Relaxed structures: I41/amd TiO2(101) on Cmcm Ta3N5(001)

2 cells of TiO2(101) on 2 of Ta3N5(001), with [11-1] along [1-10]; the film is strained by +2.3% and +0.0% in the plane and −0.8% along its normal. The learned potential PET-MAD placed the film on the substrate, for up to three pairs of terminations. DFT then relaxed up to 6 Å on each side of the interface, with the rest of the substrate held and the rest of the film rigid, and the same atoms of each slab alone.

The interface (50 N, 48 O, 30 Ta and 24 Ti atoms), relaxed in r2SCAN+rVV10:
152
Lattice="-1.937 5.1202 0 -5.811 -5.1202 0 0 0 60.48" pbc="T T F"
N -3.877 -3.101 7.325
N -1.94 2.02 7.325
Ta -5.814 -3.659 7.591
Ta -3.877 1.461 7.591
N -3.876 -0.303 8.048
N -1.939 4.817 8.048
Ta -3.875 -1.88 9.151
Ta -1.938 3.241 9.151
N -5.812 -2.613 9.26
N -3.875 2.507 9.26
N -3.872 -0.463 10.659
N -1.935 4.658 10.659
N -3.875 -3.133 11.062
N -1.938 1.987 11.062
Ta -5.809 -3.74 11.26
Ta -3.872 1.381 11.26
Ta -3.874 -1.368 12.472
Ta -1.937 3.752 12.472
N -5.811 -1.963 12.612
N -3.874 3.158 12.612
N -5.811 -4.639 13.08
N -3.874 0.482 13.08
Ta -5.811 -3.104 14.424
N -3.874 -2.426 14.424
Ta -3.874 2.016 14.424
N -1.937 2.694 14.424
N -5.811 -4.639 15.768
N -3.874 0.482 15.768
N -5.811 -1.963 16.235
N -3.874 3.158 16.235
Ta -3.874 -1.368 16.375
Ta -1.937 3.752 16.375
Ta -5.811 -3.752 17.608
Ta -3.874 1.368 17.608
N -3.874 -3.158 17.748
N -1.937 1.963 17.748
N -3.874 -0.482 18.216
N -1.937 4.639 18.216
N -5.811 -2.694 19.56
Ta -3.874 -2.016 19.56
N -3.874 2.426 19.56
Ta -1.937 3.104 19.56
N -3.874 -0.482 20.904
N -1.937 4.639 20.904
N -3.874 -3.158 21.371
N -1.937 1.963 21.371
Ta -5.811 -3.752 21.511
Ta -3.874 1.368 21.511
Ta -3.874 -1.368 22.744
Ta -1.937 3.752 22.744
N -5.811 -1.963 22.884
N -3.874 3.158 22.884
N -5.811 -4.639 23.352
N -3.874 0.482 23.352
Ta -5.811 -3.104 24.696
N -3.874 -2.426 24.696
Ta -3.874 2.016 24.696
N -1.937 2.694 24.696
N -5.811 -4.639 26.04
N -3.874 0.482 26.04
N -5.811 -1.963 26.507
N -3.874 3.158 26.507
Ta -3.874 -1.368 26.647
Ta -1.937 3.752 26.647
Ta -5.816 -3.718 27.853
Ta -3.87 1.37 27.873
N -1.94 1.974 28.027
N -3.875 -3.148 28.067
N -3.854 -0.481 28.472
N -1.923 4.654 28.451
N -5.859 -2.606 29.878
Ta -3.875 -1.961 29.922
N -3.832 2.435 29.891
Ta -1.953 3.253 29.877
N -3.865 -0.414 31.146
N -2.115 4.751 31.052
N -3.88 -3.346 31.544
Ta -5.795 -3.782 31.596
Ta -3.91 1.344 31.634
N -1.949 2.163 31.961
O -6.071 -4.058 33.553
O -3.527 -1.732 33.577
O -3.664 1.172 33.774
Ti -1.788 2.205 33.854
O -6.4 -1.347 34.077
Ti -4.702 -0.526 34.294
O -2.966 3.481 34.795
O -5.836 0.939 35.04
Ti -4.756 2.508 34.995
Ti -7.654 -0.063 35.073
O -1.242 1.206 35.747
O -4.04 -1.171 35.846
O -7.404 -0.305 36.918
O -4.481 2.319 36.948
Ti -0.949 1.098 37.625
Ti -3.82 -1.481 37.747
O -5.511 -2.491 37.781
O -2.609 0.065 37.859
O -5.038 -0.101 38.398
O -2.118 2.454 38.375
Ti -6.717 -1.134 38.518
Ti -3.812 1.426 38.518
O -3.105 -2.284 39.266
O -0.199 0.276 39.266
O -6.519 -1.374 40.419
O -3.614 1.187 40.419
Ti -5.813 -5.086 41.163
Ti -2.907 -2.526 41.163
O -4.587 -3.546 41.3
O -1.682 -0.986 41.3
O -4.109 -1.161 41.875
O -1.204 1.399 41.875
Ti -5.791 -2.183 42.008
Ti -2.886 0.377 42.008
O -7.021 -0.773 42.755
O -4.116 1.787 42.755
O -5.593 -2.423 43.909
O -2.688 0.137 43.909
Ti -6.824 -1.015 44.653
Ti -3.918 1.545 44.653
O -5.598 0.525 44.789
O -2.693 3.085 44.789
O -3.183 -2.21 45.365
O -0.278 0.35 45.365
Ti -4.865 -3.233 45.497
Ti -1.96 -0.673 45.497
O -6.095 -1.822 46.244
O -3.189 0.738 46.244
O -4.667 -3.472 47.398
O -1.761 -0.912 47.398
Ti -5.898 -2.064 48.142
Ti -2.992 0.496 48.142
O -4.672 -0.524 48.279
O -1.766 2.036 48.279
O -7.103 -0.696 48.811
O -4.197 1.864 48.811
Ti -5.902 0.864 48.928
Ti -2.996 3.424 48.928
O -5.143 -2.915 49.745
O -2.237 -0.355 49.745
O -5.59 0.521 50.812
O -2.684 3.081 50.812
Ti -4.889 -3.197 51.772
O -3.668 -1.659 51.822
Ti -1.983 -0.637 51.772
O -0.763 0.901 51.822
Ti -4.961 -0.188 52.307
Ti -2.055 2.372 52.307
O -6.101 -1.828 52.489
O -3.195 0.732 52.489
O -6.028 1.012 53.175
O -3.122 3.572 53.175

The strained slab of I41/amd TiO2(101) alone (48 O and 24 Ti atoms), relaxed in r2SCAN+rVV10:
72
Lattice="-1.937 5.1202 0 -5.811 -5.1202 0 0 0 33.6" pbc="T T F"
O -3.674 -1.656 6.954
O -0.769 0.904 6.954
O -6.51 -1.37 7.643
O -3.604 1.19 7.643
Ti -4.736 -0.454 7.809
Ti -1.83 2.106 7.809
O -6.032 1.015 8.307
O -3.127 3.575 8.307
Ti -7.711 -0.006 8.363
Ti -4.806 2.554 8.363
O -4.117 -1.152 9.316
O -1.211 1.408 9.316
O -7.467 -0.287 10.382
O -4.562 2.273 10.382
Ti -3.801 -1.511 11.2
Ti -0.896 1.049 11.2
O -5.504 -2.506 11.311
O -2.599 0.054 11.311
O -5.035 -0.112 11.874
O -2.13 2.448 11.874
Ti -6.706 -1.145 11.985
Ti -3.801 1.415 11.985
O -3.094 -2.295 12.732
O -0.188 0.266 12.732
O -6.508 -1.384 13.886
O -3.602 1.176 13.886
Ti -5.802 -5.096 14.63
Ti -2.896 -2.536 14.63
O -4.576 -3.556 14.766
O -1.67 -0.996 14.766
O -4.098 -1.172 15.342
O -1.193 1.389 15.342
Ti -5.78 -2.194 15.474
Ti -2.874 0.366 15.474
O -7.01 -0.784 16.221
O -4.104 1.777 16.221
O -5.582 -2.433 17.375
O -2.676 0.127 17.375
Ti -6.813 -1.025 18.119
Ti -3.907 1.535 18.119
O -5.587 0.515 18.256
O -2.681 3.075 18.256
O -3.172 -2.221 18.831
O -0.266 0.339 18.831
Ti -4.854 -3.243 18.963
Ti -1.948 -0.683 18.963
O -6.084 -1.833 19.711
O -3.178 0.727 19.711
O -4.656 -3.483 20.864
O -1.75 -0.922 20.864
Ti -5.886 -2.075 21.608
Ti -2.981 0.486 21.608
O -4.661 -0.535 21.745
O -1.755 2.026 21.745
O -7.092 -0.707 22.277
O -4.186 1.853 22.277
Ti -5.89 0.853 22.394
Ti -2.985 3.413 22.394
O -5.132 -2.926 23.211
O -2.226 -0.365 23.211
O -5.578 0.51 24.278
O -2.673 3.07 24.278
Ti -4.878 -3.208 25.238
Ti -1.972 -0.648 25.238
O -3.657 -1.67 25.288
O -0.752 0.89 25.288
Ti -4.95 -0.199 25.773
Ti -2.044 2.361 25.773
O -6.09 -1.838 25.956
O -3.184 0.722 25.956
O -6.016 1.002 26.641
O -3.111 3.562 26.641
